Relaxed structures from a DFT study of an O vacancy holding one H in amorphous Ga-Zn oxide (Ga:Zn = 1:1)

They can include metastable forms and reference structures, such as a clean host or a free molecule. Learned potentials proposed many of the starting structures, and made any amorphous part.

A periodic cell (Ga36HO89Zn36, charge -1), relaxed in HSE06:
162
Lattice="12.613 0 0 0 12.613 0 0 0 12.613" pbc="T T T"
O 11.938 10.602 0.017
O 10.444 0.677 0.155
O 2.532 10.449 0.202
Zn 6.16 6.924 0.381
O 12.554 7.449 0.516
O 8.657 10.936 0.649
O 6.246 1.221 0.829
Zn 6.755 3.101 0.84
O 6.979 8.639 0.983
O 0.861 3.146 1.094
Zn 9.114 5.224 1.143
O 8.544 3.443 1.186
O 3.835 0.08 1.258
Zn 3.968 2.097 1.286
O 11.154 5.07 1.292
Zn 8.939 8.731 1.285
Zn 0.193 1.354 1.447
Zn 9.48 1.836 1.446
Ga 3.42 9.254 1.448
Ga 4.393 5.286 1.711
Ga 11.954 10.998 1.798
O 0.744 12.201 1.802
O 5.213 3.615 1.953
Ga 5.559 12.525 2
O 5.792 6.375 2.248
Ga 0.413 7.887 2.226
O 8.771 6.761 2.324
O 11.252 2.03 2.44
O 2.773 5.218 2.427
O 2.24 8.187 2.415
Ga 8.747 11.468 2.425
Ga 1.87 3.687 2.535
Zn 2.474 12.176 2.526
Ga 11.486 3.829 2.624
Zn 6.58 9.501 2.833
O 12.321 9.502 2.829
O 4.593 9.655 2.818
O 6.811 11.444 2.751
O 10.621 11.681 2.79
O 8.697 0.712 2.874
O 2.774 2.115 2.864
O 8.789 9.63 3.038
Ga 7.205 6.727 3.4
Zn 10.392 6.375 3.48
O 12.339 6.725 3.503
O 5.21 0.882 3.626
O 0.434 3.97 3.658
Zn 10.583 0.721 3.781
Zn 5.928 3.813 3.753
O 10.215 4.437 3.798
Zn 7.179 0.868 4.067
O 2.829 11.259 4.13
Zn 2.388 7.736 4.327
Ga 3.791 1.799 4.427
O 6.942 8.28 4.384
O 7.031 5.299 4.535
Ga 12.237 10.055 4.645
Ga 4.182 10.153 4.565
O 7.231 2.702 4.728
Ga 0.491 5.507 4.699
Zn 8.667 3.939 4.757
Ga 8.969 8.946 4.769
O 4.46 3.446 5.044
O 9.554 7.191 5.008
O 0.026 11.815 5.032
O 2.144 6.045 5.181
O 0.851 8.866 5.349
O 10.566 9.87 5.299
O 2.514 1.212 5.537
O 10.41 1.407 5.589
O 3.539 8.707 5.643
Zn 1.874 12.058 5.598
O 5.493 10.639 5.725
O 7.55 0.059 5.795
Zn 3.311 4.756 6.009
O 12.156 4.879 6.132
Zn 11.236 3.143 6.194
Zn 6.026 2.66 6.286
Zn 6.53 9.001 6.339
Zn 6.463 5.619 6.375
O 8.32 9.645 6.386
Zn 11.967 0.26 6.514
O 9.382 4.426 6.569
Ga 9.344 6.306 6.593
Ga 6.016 12.142 6.63
Ga 9.133 0.431 6.666
Ga 1.993 9.271 6.679
O 5.091 1.125 6.848
Ga 9.814 10.667 6.84
O 0.061 1.987 7.094
O 7.696 6.861 7.141
O 4.618 5.8 7.194
Zn 2.091 1.897 7.26
O 2.17 10.968 7.268
O 2.501 3.761 7.441
O 6.567 4.005 7.538
Zn 4.088 7.633 7.532
O 10.772 6.785 7.731
Ga 11.975 5.396 7.859
H 12.217 12.002 7.868
O 8.719 1.591 8.04
Zn 8.436 3.531 8.084
O 2.278 8.199 8.136
O 5.662 8.62 8.1
O 10.784 9.892 8.209
O 5.832 11.952 8.482
O 2.883 0.644 8.684
Ga 4.718 0.921 8.721
O 11.253 3.957 8.736
Ga 5.113 4.677 8.692
O 0.854 5.829 8.83
Zn 7.115 7.438 8.911
Ga 10.666 8.226 8.873
Zn 12.323 2.246 8.955
Ga 2.317 11.542 9.041
Ga 2.028 4.353 9.066
O 4.759 2.842 9.176
Zn 5.507 10.227 9.278
Zn 11.658 11.354 9.37
Ga 1.169 7.544 9.469
Zn 9.182 0.604 9.577
O 8.985 7.906 9.64
O 6.269 5.784 9.699
O 11.154 0.907 9.82
O 3.502 5.071 9.909
O 1.241 2.991 9.999
O 8.741 4.118 9.987
O 12.165 8.256 9.999
O 3.686 10.72 10.135
O 0.876 11.242 10.129
Ga 10.535 4.233 10.419
O 9.844 11.202 10.402
O 6.797 9.498 10.634
Zn 8.756 9.602 10.682
O 4.937 0.815 10.819
Ga 7.249 4.764 10.869
O 2.313 7.555 10.902
Ga 4.621 2.706 10.991
O 8.124 0.46 11.188
O 10.939 5.857 11.191
Zn 3.1 9.238 11.26
Zn 9.317 6.916 11.35
Ga 11.546 1.43 11.523
Ga 2.955 5.913 11.501
O 11.461 3.23 11.605
O 6.202 3.449 11.594
Ga 6.46 0.374 11.811
Ga 1.382 3.038 11.882
O 1.313 5.063 11.915
Zn 11.733 8.811 11.933
O 0.672 1.087 12.043
Zn 3.871 11.812 12.009
Ga 9.449 11.952 12.037
Zn 0.917 11.613 12.075
O 3.274 2.839 12.202
O 7.811 5.954 12.192
O 9.781 8.576 12.188
Ga 6.157 9.663 12.335
Ga 12.253 5.686 12.537
O 5.746 11.415 12.537
O 4.413 5.903 12.586
O 4.517 8.747 12.605

A periodic cell (Ga36HO89Zn36, charge +1), relaxed in r2SCAN:
162
Lattice="12.613 0 0 0 12.613 0 0 0 12.613" pbc="T T T"
O 4.506 8.762 0.048
O 10.309 0.676 0.126
O 12.016 10.64 0.07
O 2.52 10.504 0.241
Zn 6.144 6.935 0.397
O 12.586 7.462 0.492
O 8.57 10.939 0.648
O 6.429 1.188 0.789
Zn 6.718 3.108 0.851
O 0.828 3.123 1.098
Zn 9.06 5.25 1.112
O 6.961 8.616 1.069
O 3.841 0.136 1.252
Zn 3.855 2.128 1.275
O 11.101 5.108 1.278
Zn 9.384 1.847 1.402
O 8.459 3.492 1.408
Zn 8.93 8.685 1.35
Zn 0.198 1.323 1.488
Ga 3.423 9.287 1.494
Ga 4.321 5.306 1.646
Ga 11.961 11.035 1.835
O 5.128 3.608 1.909
Ga 5.599 12.56 1.923
Ga 0.455 7.859 2.201
O 5.755 6.323 2.27
O 0.66 12.287 2.314
O 11.189 2.051 2.366
O 2.709 5.243 2.386
O 8.75 6.73 2.375
O 2.271 8.174 2.435
Ga 8.725 11.481 2.418
Ga 1.832 3.693 2.543
Ga 11.47 3.837 2.556
Zn 2.541 12.17 2.554
O 12.332 9.473 2.776
O 6.78 11.482 2.813
O 10.593 11.707 2.813
O 8.645 0.739 2.896
O 2.755 2.141 2.904
Zn 6.567 9.523 2.907
O 4.589 9.673 2.879
O 8.755 9.65 3.056
Ga 7.168 6.738 3.408
Zn 10.402 6.398 3.476
O 12.334 6.735 3.495
O 5.263 1.02 3.555
Zn 10.483 0.806 3.72
O 0.384 3.986 3.65
Zn 5.692 3.982 3.695
O 10.259 4.404 3.893
Zn 7.103 0.72 4.088
H 0.236 12.118 4.055
O 2.89 11.338 4.228
Zn 2.503 7.709 4.322
Ga 3.806 1.785 4.434
O 6.939 8.262 4.435
O 6.933 5.232 4.522
Ga 12.285 9.863 4.593
Ga 4.22 10.181 4.645
Zn 8.53 4.074 4.662
Ga 0.53 5.54 4.684
Ga 8.977 8.982 4.785
O 0.088 11.718 4.949
O 9.518 7.201 4.989
O 4.513 3.43 5.105
O 7.583 2.479 5.177
O 2.206 6.011 5.151
O 0.903 8.755 5.333
O 10.642 9.775 5.261
O 10.428 1.658 5.499
O 2.55 1.252 5.575
Zn 10.934 3.549 5.67
O 3.568 8.709 5.69
Zn 1.921 12.112 5.744
O 5.587 10.604 5.777
O 7.747 12.484 5.797
Zn 3.26 4.715 6.095
O 12.206 4.895 6.132
Ga 8.718 1.358 6.243
Zn 5.977 2.726 6.377
Zn 6.41 5.698 6.404
Zn 6.652 8.975 6.441
O 8.435 9.748 6.423
O 9.307 4.573 6.533
Zn 11.454 0.165 6.619
Ga 9.315 6.442 6.629
Ga 1.989 9.221 6.696
Ga 6.186 12.068 6.704
Ga 10.011 10.767 6.751
O 5.247 1.065 6.869
O 7.632 6.989 7.131
O 4.563 5.805 7.22
O 2.049 10.932 7.286
O 0.234 1.148 7.386
Zn 2.108 1.771 7.367
O 2.353 3.683 7.43
O 6.552 4.106 7.562
Zn 4.101 7.66 7.568
O 10.772 6.795 7.762
Ga 11.944 5.356 7.873
O 8.639 1.826 7.986
Zn 8.425 3.771 8.129
O 2.273 8.181 8.169
O 5.665 8.635 8.162
O 10.924 9.924 8.176
O 5.949 11.915 8.556
O 3.001 0.575 8.701
Ga 4.819 0.882 8.742
O 11.262 3.858 8.708
Ga 5.092 4.705 8.735
Zn 12.313 2.139 8.893
O 0.814 5.808 8.864
Ga 10.683 8.272 8.893
Zn 7.097 7.47 8.995
Ga 2.33 11.519 9.038
Ga 1.972 4.311 9.074
O 4.776 2.833 9.157
Zn 5.521 10.212 9.348
Zn 9.141 0.806 9.462
Ga 1.144 7.536 9.495
Zn 11.584 11.246 9.512
O 6.262 5.807 9.737
O 9.002 7.875 9.653
O 11.085 0.768 9.809
O 3.47 5.029 9.9
O 1.206 2.919 10.001
O 8.764 4.146 10.039
O 12.156 8.273 10.057
O 0.83 11.271 10.053
O 3.674 10.706 10.17
Ga 10.591 4.17 10.416
O 9.953 10.924 10.563
O 6.775 9.411 10.708
O 4.944 0.808 10.83
Zn 8.716 9.488 10.799
Ga 7.234 4.771 10.902
O 2.306 7.554 10.921
O 8.112 0.31 10.985
Ga 4.593 2.703 10.978
O 10.98 5.811 11.155
Zn 9.363 6.854 11.346
Zn 3.118 9.217 11.297
Ga 11.52 1.318 11.527
Ga 2.938 5.904 11.48
O 11.502 3.132 11.595
O 6.188 3.438 11.601
Ga 6.498 0.352 11.76
Ga 1.311 3.052 11.875
O 1.296 5.051 11.908
Zn 11.703 8.855 11.972
Zn 0.96 11.562 11.978
Zn 3.867 11.838 11.993
Ga 9.396 11.897 11.992
O 0.622 0.951 12.138
O 3.224 2.837 12.178
O 7.809 5.958 12.223
O 9.789 8.478 12.288
Ga 6.166 9.668 12.417
Ga 12.253 5.72 12.53
O 4.424 5.912 12.537
O 5.736 11.429 12.567

A periodic cell (Ga36HO89Zn36, charge +1), relaxed in HSE06:
162
Lattice="12.613 0 0 0 12.613 0 0 0 12.613" pbc="T T T"
O 10.301 0.684 0.115
O 4.494 8.773 0.051
O 12.024 10.618 0.086
O 2.52 10.511 0.258
Zn 6.168 6.916 0.405
O 12.583 7.448 0.505
O 8.573 10.943 0.645
O 6.421 1.184 0.781
Zn 6.714 3.102 0.846
O 0.844 3.112 1.09
Zn 9.063 5.238 1.119
O 6.947 8.616 1.063
O 3.849 0.133 1.264
Zn 3.853 2.126 1.278
O 11.107 5.094 1.281
Zn 8.913 8.684 1.346
Zn 9.384 1.843 1.408
O 8.454 3.485 1.404
Zn 0.191 1.321 1.482
Ga 3.423 9.28 1.5
Ga 4.321 5.305 1.628
Ga 11.965 11.026 1.843
O 5.129 3.615 1.904
Ga 5.602 12.575 1.932
Ga 0.454 7.858 2.207
O 5.759 6.305 2.272
O 0.655 12.285 2.313
O 11.19 2.055 2.367
O 2.715 5.24 2.367
O 8.747 6.722 2.378
O 2.264 8.179 2.44
Ga 8.724 11.477 2.412
Ga 1.83 3.701 2.534
Zn 2.534 12.148 2.543
Ga 11.464 3.835 2.566
O 12.336 9.47 2.788
O 6.777 11.485 2.805
O 10.591 11.703 2.802
O 8.645 0.726 2.896
O 2.762 2.164 2.907
Zn 6.563 9.527 2.903
O 4.582 9.664 2.886
O 8.753 9.652 3.054
Ga 7.168 6.737 3.409
Zn 10.398 6.392 3.488
O 12.334 6.734 3.498
O 5.267 1.026 3.557
O 0.384 3.993 3.639
Zn 10.481 0.802 3.713
Zn 5.675 4.008 3.691
O 10.256 4.4 3.897
H 0.243 12.101 4.047
Zn 7.108 0.714 4.095
O 2.895 11.332 4.221
Zn 2.497 7.712 4.333
Ga 3.808 1.796 4.426
O 6.94 8.261 4.425
O 6.933 5.236 4.523
Ga 12.287 9.857 4.601
Ga 4.219 10.18 4.646
Zn 8.523 4.076 4.678
Ga 0.528 5.538 4.68
Ga 8.98 8.985 4.779
O 0.097 11.709 4.938
O 9.52 7.209 4.993
O 4.516 3.433 5.102
O 2.207 5.998 5.13
O 7.59 2.472 5.185
O 0.902 8.759 5.349
O 10.643 9.776 5.259
O 10.421 1.657 5.494
O 2.578 1.24 5.578
Zn 10.931 3.553 5.674
O 3.563 8.717 5.692
Zn 1.929 12.106 5.734
O 5.578 10.616 5.777
O 7.736 12.488 5.811
Zn 3.26 4.721 6.104
O 12.21 4.899 6.129
Ga 8.719 1.351 6.246
Zn 5.978 2.725 6.37
Zn 6.416 5.694 6.414
Zn 6.654 8.992 6.434
O 8.437 9.754 6.407
O 9.309 4.579 6.535
Zn 11.461 0.185 6.619
Ga 9.319 6.445 6.627
Ga 1.992 9.226 6.703
Ga 6.176 12.073 6.712
Ga 10.011 10.762 6.75
O 5.257 1.071 6.889
O 7.641 6.983 7.129
O 4.567 5.805 7.227
O 2.055 10.933 7.289
O 0.235 1.175 7.387
Zn 2.11 1.778 7.358
O 2.354 3.691 7.438
O 6.548 4.102 7.564
Zn 4.1 7.66 7.576
O 10.775 6.797 7.756
Ga 11.949 5.362 7.866
O 8.651 1.822 7.985
Zn 8.421 3.761 8.127
O 2.268 8.177 8.166
O 5.67 8.635 8.154
O 10.913 9.922 8.178
O 5.939 11.912 8.556
O 3.003 0.574 8.702
Ga 4.815 0.882 8.748
O 11.27 3.874 8.709
Ga 5.093 4.704 8.738
Zn 12.311 2.146 8.903
O 0.816 5.809 8.859
Ga 10.686 8.27 8.889
Zn 7.099 7.466 8.985
Ga 2.331 11.524 9.04
Ga 1.974 4.315 9.079
O 4.773 2.842 9.165
Zn 5.52 10.209 9.349
Zn 9.141 0.796 9.462
Ga 1.142 7.533 9.492
Zn 11.579 11.244 9.513
O 9.009 7.879 9.649
O 6.268 5.8 9.733
O 11.084 0.774 9.812
O 3.466 5.041 9.898
O 1.207 2.932 10.01
O 8.769 4.156 10.034
O 12.156 8.268 10.049
O 0.831 11.271 10.048
O 3.665 10.703 10.172
Ga 10.593 4.178 10.411
O 9.947 10.933 10.567
O 6.773 9.412 10.712
O 4.956 0.814 10.824
Zn 8.718 9.488 10.799
Ga 7.242 4.769 10.897
O 2.301 7.556 10.916
O 8.106 0.309 10.986
Ga 4.605 2.7 10.98
O 10.981 5.806 11.168
Zn 9.367 6.857 11.335
Zn 3.105 9.222 11.308
Ga 11.515 1.327 11.525
Ga 2.937 5.912 11.475
O 11.493 3.134 11.583
O 6.192 3.446 11.597
Ga 6.495 0.343 11.758
Ga 1.328 3.058 11.876
O 1.302 5.054 11.917
Zn 11.698 8.837 11.982
Zn 0.939 11.557 11.973
Zn 3.873 11.826 12.007
Ga 9.389 11.905 11.991
O 0.608 0.945 12.137
O 3.235 2.829 12.172
O 7.82 5.949 12.217
O 9.782 8.474 12.287
Ga 6.152 9.663 12.412
Ga 12.254 5.71 12.537
O 4.42 5.927 12.532
O 5.739 11.424 12.557

A periodic cell (Ga36HO89Zn36, charge +1), relaxed in r2SCAN:
162
Lattice="12.613 0 0 0 12.613 0 0 0 12.613" pbc="T T T"
O 10.348 0.683 0.137
O 4.532 8.723 0.055
O 2.576 10.475 0.185
Zn 6.101 6.957 0.408
O 12.592 7.445 0.515
O 8.634 10.941 0.618
O 6.54 1.149 0.81
Zn 6.783 3.077 0.862
O 0.85 3.134 1.101
O 6.975 8.622 1.081
O 3.895 0.143 1.226
Zn 9.065 5.202 1.158
Zn 3.892 2.121 1.276
O 11.111 5.084 1.288
Zn 0.17 1.331 1.413
Zn 8.943 8.671 1.366
Zn 9.436 1.783 1.543
O 8.493 3.445 1.53
Ga 3.431 9.309 1.487
Ga 4.334 5.269 1.653
Ga 12.022 10.988 1.719
O 0.817 12.201 1.747
O 5.168 3.576 1.903
Ga 5.632 12.545 1.918
Ga 0.461 7.881 2.224
O 5.752 6.315 2.27
O 11.262 2.008 2.438
O 8.765 6.721 2.386
O 2.284 8.187 2.441
Ga 8.804 11.467 2.404
O 2.77 5.162 2.482
Ga 1.854 3.629 2.566
Ga 11.502 3.813 2.568
Zn 2.527 12.292 2.559
O 10.687 11.652 2.717
O 12.362 9.508 2.78
O 6.843 11.489 2.792
O 2.763 2.048 2.905
Zn 6.565 9.549 2.915
O 4.582 9.782 2.862
O 8.792 0.663 3.031
O 8.783 9.646 3.061
Ga 7.167 6.739 3.395
Zn 10.423 6.398 3.486
O 12.355 6.73 3.497
O 5.3 0.984 3.576
O 0.415 3.968 3.669
Zn 5.722 3.97 3.69
Zn 10.792 0.627 3.821
O 10.288 4.406 3.891
Zn 7.161 0.676 4.077
O 2.777 11.396 4.205
Zn 2.417 7.804 4.359
O 6.941 8.266 4.425
Ga 3.843 1.759 4.454
O 6.952 5.237 4.516
Zn 8.546 4.059 4.619
Ga 12.222 10.14 4.556
Ga 4.155 10.294 4.619
Ga 0.556 5.535 4.676
Ga 8.984 8.985 4.796
O 9.568 7.23 5.007
O 12.453 11.949 4.989
O 4.52 3.436 5.087
O 7.583 2.477 5.155
O 2.191 6.09 5.194
O 0.805 8.96 5.349
O 10.583 9.897 5.295
O 10.463 1.659 5.534
O 2.599 1.26 5.615
Zn 1.662 12.238 5.612
Zn 10.945 3.542 5.665
O 3.521 8.812 5.67
O 5.565 10.671 5.722
O 7.803 12.471 5.833
Zn 3.27 4.745 6.067
O 12.217 4.892 6.117
Ga 8.742 1.396 6.224
Zn 5.991 2.754 6.365
Zn 6.406 5.73 6.386
Zn 6.574 9.005 6.384
O 8.366 9.746 6.426
O 9.308 4.57 6.51
Zn 11.521 0.16 6.606
Ga 9.315 6.431 6.62
Ga 1.966 9.368 6.673
Ga 9.775 10.955 6.673
Ga 6.197 12.091 6.697
O 5.285 1.093 6.883
O 7.647 6.988 7.138
O 4.56 5.848 7.202
O 1.995 11.069 7.268
Zn 2.162 1.77 7.402
O 2.391 3.698 7.415
H 11.613 9.581 7.387
O 0.283 1.127 7.454
O 6.539 4.144 7.547
Zn 4.052 7.699 7.522
O 10.781 6.781 7.761
Ga 11.972 5.352 7.851
O 8.609 1.858 7.972
Zn 8.407 3.8 8.112
O 2.247 8.271 8.125
O 5.643 8.652 8.119
O 10.988 9.809 8.096
O 5.984 11.92 8.547
O 11.265 3.88 8.701
Ga 5.085 4.737 8.726
O 3.052 0.626 8.769
Ga 4.872 0.901 8.758
O 0.839 5.838 8.825
Zn 12.325 2.169 8.898
Zn 7.071 7.491 8.975
Ga 10.675 8.151 8.992
Ga 2.349 11.571 9.031
Ga 1.99 4.335 9.05
O 4.822 2.86 9.177
Zn 5.525 10.219 9.329
Zn 9.13 0.798 9.409
Ga 1.181 7.557 9.46
O 6.242 5.84 9.749
O 8.994 7.871 9.685
Zn 11.658 11.348 9.663
O 11.07 0.797 9.811
O 3.476 5.06 9.882
O 1.194 2.981 9.989
O 8.748 4.238 10.002
O 12.187 8.284 10.044
O 3.703 10.715 10.141
O 0.889 11.31 10.109
Ga 10.567 4.241 10.386
O 9.962 10.909 10.465
O 6.779 9.388 10.692
O 5.025 0.815 10.84
Zn 8.714 9.488 10.843
Ga 7.221 4.802 10.905
O 2.332 7.561 10.889
O 8.17 0.281 10.968
Ga 4.649 2.699 10.993
O 10.991 5.874 11.143
Zn 3.142 9.226 11.279
Zn 9.331 6.843 11.415
Ga 11.478 1.42 11.512
Ga 2.934 5.908 11.474
O 11.393 3.216 11.616
O 6.233 3.441 11.628
Ga 6.571 0.328 11.773
Ga 1.361 3.025 11.866
O 1.306 5.047 11.913
O 0.62 1.096 12.015
Zn 11.735 8.81 11.97
Zn 3.912 11.839 11.972
Ga 9.483 11.886 11.961
Zn 1.009 11.65 12.084
O 3.264 2.832 12.175
O 7.799 5.94 12.268
O 9.798 8.484 12.293
Ga 6.173 9.648 12.408
Ga 12.255 5.696 12.536
O 4.407 5.888 12.548
O 11.986 10.629 12.551
O 5.774 11.412 12.553

A periodic cell (Ga36HO89Zn36, charge +1), relaxed in HSE06:
162
Lattice="12.613 0 0 0 12.613 0 0 0 12.613" pbc="T T T"
O 10.346 0.681 0.125
O 4.519 8.735 0.058
O 2.574 10.483 0.205
Zn 6.127 6.936 0.414
O 12.587 7.442 0.529
O 8.64 10.941 0.619
O 6.527 1.15 0.797
Zn 6.772 3.075 0.855
O 0.868 3.131 1.093
O 6.961 8.621 1.074
O 3.904 0.14 1.237
Zn 9.069 5.199 1.158
Zn 3.888 2.12 1.277
O 11.118 5.079 1.287
Zn 0.169 1.34 1.41
Zn 8.926 8.675 1.36
Zn 9.432 1.789 1.52
O 8.487 3.445 1.501
Ga 3.428 9.301 1.494
Ga 4.331 5.272 1.631
Ga 12.021 10.993 1.748
O 0.804 12.211 1.766
O 5.163 3.585 1.894
Ga 5.638 12.564 1.927
Ga 0.454 7.888 2.232
O 5.759 6.294 2.271
O 11.255 2.023 2.423
O 8.761 6.716 2.389
O 2.273 8.194 2.447
Ga 8.798 11.465 2.4
O 2.776 5.165 2.464
Zn 2.524 12.269 2.547
Ga 1.852 3.643 2.558
Ga 11.493 3.82 2.574
O 10.677 11.659 2.727
O 12.364 9.513 2.801
O 6.837 11.491 2.784
O 2.767 2.074 2.906
Zn 6.56 9.551 2.91
O 4.577 9.76 2.87
O 8.776 0.665 3.005
O 8.781 9.649 3.061
Ga 7.168 6.739 3.396
Zn 10.417 6.396 3.497
O 12.351 6.734 3.501
O 5.304 0.996 3.574
O 0.412 3.979 3.656
Zn 5.692 4.009 3.683
Zn 10.744 0.656 3.795
O 10.28 4.404 3.893
Zn 7.166 0.683 4.084
O 2.795 11.389 4.195
Ga 3.842 1.77 4.443
Zn 2.415 7.8 4.368
O 6.939 8.264 4.415
O 6.949 5.24 4.516
Zn 8.537 4.064 4.64
Ga 12.229 10.124 4.581
Ga 4.157 10.283 4.619
Ga 0.55 5.538 4.672
Ga 8.986 8.987 4.792
O 9.565 7.235 5.01
O 12.486 11.915 5.016
O 4.521 3.438 5.084
O 7.598 2.468 5.169
O 2.191 6.073 5.174
O 10.583 9.892 5.301
O 0.806 8.945 5.375
O 10.457 1.657 5.523
O 2.624 1.244 5.613
Zn 1.696 12.217 5.614
Zn 10.942 3.548 5.665
O 3.519 8.812 5.672
O 5.555 10.679 5.724
O 7.79 12.475 5.84
Zn 3.266 4.747 6.08
O 12.22 4.895 6.115
Ga 8.747 1.383 6.234
Zn 5.993 2.751 6.356
Zn 6.413 5.723 6.397
Zn 6.571 9.021 6.377
O 8.363 9.75 6.41
O 9.313 4.576 6.513
Zn 11.552 0.175 6.577
Ga 9.322 6.435 6.62
Ga 1.973 9.359 6.684
Ga 9.767 10.956 6.666
Ga 6.186 12.095 6.701
O 5.296 1.097 6.902
O 7.657 6.979 7.139
O 4.564 5.842 7.209
O 2.014 11.054 7.283
Zn 2.163 1.771 7.39
O 2.387 3.7 7.425
H 11.6 9.583 7.369
O 0.285 1.149 7.458
O 6.537 4.136 7.549
Zn 4.055 7.692 7.538
Ga 11.977 5.356 7.845
O 10.786 6.783 7.756
O 8.628 1.852 7.975
Zn 8.405 3.79 8.11
O 2.246 8.255 8.127
O 5.647 8.65 8.112
O 10.993 9.804 8.089
O 5.974 11.915 8.544
O 11.273 3.894 8.703
Ga 5.087 4.733 8.729
O 3.054 0.622 8.768
Ga 4.869 0.9 8.762
O 0.84 5.837 8.823
Zn 12.323 2.177 8.906
Zn 7.073 7.486 8.965
Ga 10.683 8.154 8.981
Ga 2.352 11.573 9.04
Ga 1.991 4.336 9.057
O 4.816 2.866 9.181
Zn 5.524 10.215 9.331
Zn 9.135 0.782 9.411
Ga 1.178 7.551 9.461
O 6.248 5.833 9.743
O 9.005 7.878 9.675
Zn 11.658 11.361 9.652
O 11.074 0.796 9.814
O 3.471 5.069 9.88
O 1.192 2.992 10
O 8.754 4.248 9.996
O 12.186 8.277 10.04
O 3.698 10.711 10.149
O 0.889 11.313 10.11
Ga 10.569 4.246 10.383
O 9.968 10.91 10.475
O 6.779 9.389 10.697
O 5.04 0.822 10.83
Zn 8.716 9.487 10.837
Ga 7.229 4.801 10.897
O 2.325 7.563 10.888
O 8.168 0.272 10.969
Ga 4.66 2.696 10.991
O 10.995 5.867 11.154
Zn 3.126 9.229 11.294
Zn 9.34 6.848 11.396
Ga 11.478 1.421 11.511
Ga 2.933 5.914 11.469
O 11.374 3.208 11.606
O 6.235 3.45 11.62
Ga 6.57 0.32 11.769
Ga 1.376 3.024 11.868
O 1.312 5.051 11.922
O 0.613 1.096 12.018
Zn 11.726 8.804 11.98
Zn 3.92 11.823 11.988
Ga 9.48 11.886 11.963
Zn 0.985 11.64 12.088
O 3.273 2.822 12.167
O 7.811 5.938 12.255
O 9.79 8.481 12.291
Ga 6.159 9.642 12.403
Ga 12.261 5.697 12.541
O 4.405 5.905 12.541
O 5.779 11.408 12.542
O 11.99 10.614 12.585
